Relaxed surfaces of TiTaMo4 (Cmmm)

Miller indices refer to the conventional cell with roughly a = 4.5 Å, b = 9.6 Å, c = 4.5 Å. A slab's termination, or an adsorbate's site, needn't be the most stable one. Unless it was free, the lattice is the bulk crystal's, which may come from another functional.

A (001) slab (12 Mo, 3 Ta and 3 Ti atoms), relaxed in r2SCAN with the first 6 atoms held:
18
Lattice="4.4673 0 0 2.2337 4.8093 0 0 0 26.0701" pbc="T T F"
Ta 2.234 0 11.918
Mo 4.467 1.65 11.918
Mo 2.234 3.159 11.918
Ti 0 0 14.152
Mo 2.234 1.665 14.152
Mo 4.467 3.145 14.152
Ta 2.234 0 7.519
Mo 4.467 1.663 7.508
Mo 2.234 3.146 7.508
Ti 0 0 9.67
Mo 2.234 1.654 9.669
Mo 4.467 3.155 9.669
Ta 2.234 0 16.391
Mo 4.467 1.641 16.4
Mo 2.234 3.168 16.4
Mo 2.234 1.697 18.545
Mo 4.467 3.112 18.545
Ti 0 0 18.561

A (131) slab (20 Mo, 5 Ta and 5 Ti atoms), relaxed in r2SCAN:
30
Lattice="6.3183 0 0 1.5804 6.7516 0 0 0 23.9874" pbc="T T F"
Mo 3.157 2.236 7.545
Mo 6.322 2.236 7.55
Ti 4.739 4.528 7.522
Mo 4.744 0.133 7.581
Mo 1.573 0.155 7.601
Ta 1.582 4.531 7.559
Mo 3.158 0.038 9.705
Mo 6.318 0.052 9.713
Ti 1.58 2.321 9.766
Ta 4.737 2.325 9.763
Mo 3.157 4.605 9.754
Mo 6.321 4.612 9.76
Mo 1.58 4.563 11.95
Ta 1.579 0.1 11.994
Ti 4.738 0.1 11.994
Mo 3.158 2.388 12.038
Mo 6.318 2.379 12.027
Mo 4.738 4.572 11.96
Mo 1.581 2.346 14.233
Mo 4.735 2.339 14.228
Ti 3.158 4.63 14.221
Ta 6.319 4.627 14.224
Mo 3.157 0.148 14.274
Mo 6.318 0.161 14.282
Mo 1.585 0.045 16.386
Mo 4.732 0.066 16.407
Ta 3.156 2.421 16.429
Mo 1.581 4.715 16.443
Mo 4.734 4.715 16.438
Ti 6.317 2.424 16.465

A (010) slab (12 Mo, 3 Ta and 3 Ti atoms), relaxed in r2SCAN with the first 6 atoms held:
18
Lattice="4.4681 0 0 0 4.4673 0 0 0 27.678" pbc="T T F"
Ta 2.234 0 12.259
Ti 0 2.234 12.259
Mo 0 0 13.924
Mo 2.234 2.234 13.909
Mo 2.234 0 15.419
Mo 0 2.234 15.404
Ti 0 0 7.542
Ta 2.234 2.234 7.572
Mo 2.234 0 9.044
Mo 0 2.234 9.064
Mo 0 0 10.589
Mo 2.234 2.234 10.604
Ti 0 0 17.074
Ta 2.234 2.234 17.062
Mo 2.234 0 18.743
Mo 0 2.234 18.742
Mo 0 0 20.093
Mo 2.234 2.234 20.101

A (110) slab (16 Mo, 4 Ta and 4 Ti atoms), relaxed in r2SCAN with the first 10 atoms held:
24
Lattice="4.4681 0 0 0 5.3027 0 0 0 30.4116" pbc="T T F"
Mo 2.234 0.385 12.197
Mo 0 4.332 12.826
Ta 2.234 2.823 13.527
Mo 0 1.313 14.229
Mo 2.234 5.26 14.858
Ti 0 3.764 15.553
Mo 2.234 2.267 16.248
Mo 0 0.911 16.878
Ta 2.234 4.704 17.579
Mo 0 3.195 18.28
Ti 0 5.301 7.676
Mo 2.234 3.717 8.253
Mo 0 2.47 8.859
Ta 2.234 0.907 9.418
Mo 0 4.752 10.173
Mo 2.234 3.363 10.798
Ti 0 1.878 11.521
Mo 2.234 1.834 18.925
Ti 0 0.339 19.623
Mo 2.234 4.167 20.301
Mo 0 2.806 20.986
Ta 2.234 1.277 21.594
Mo 0 5.078 22.215
Mo 2.234 3.802 22.748
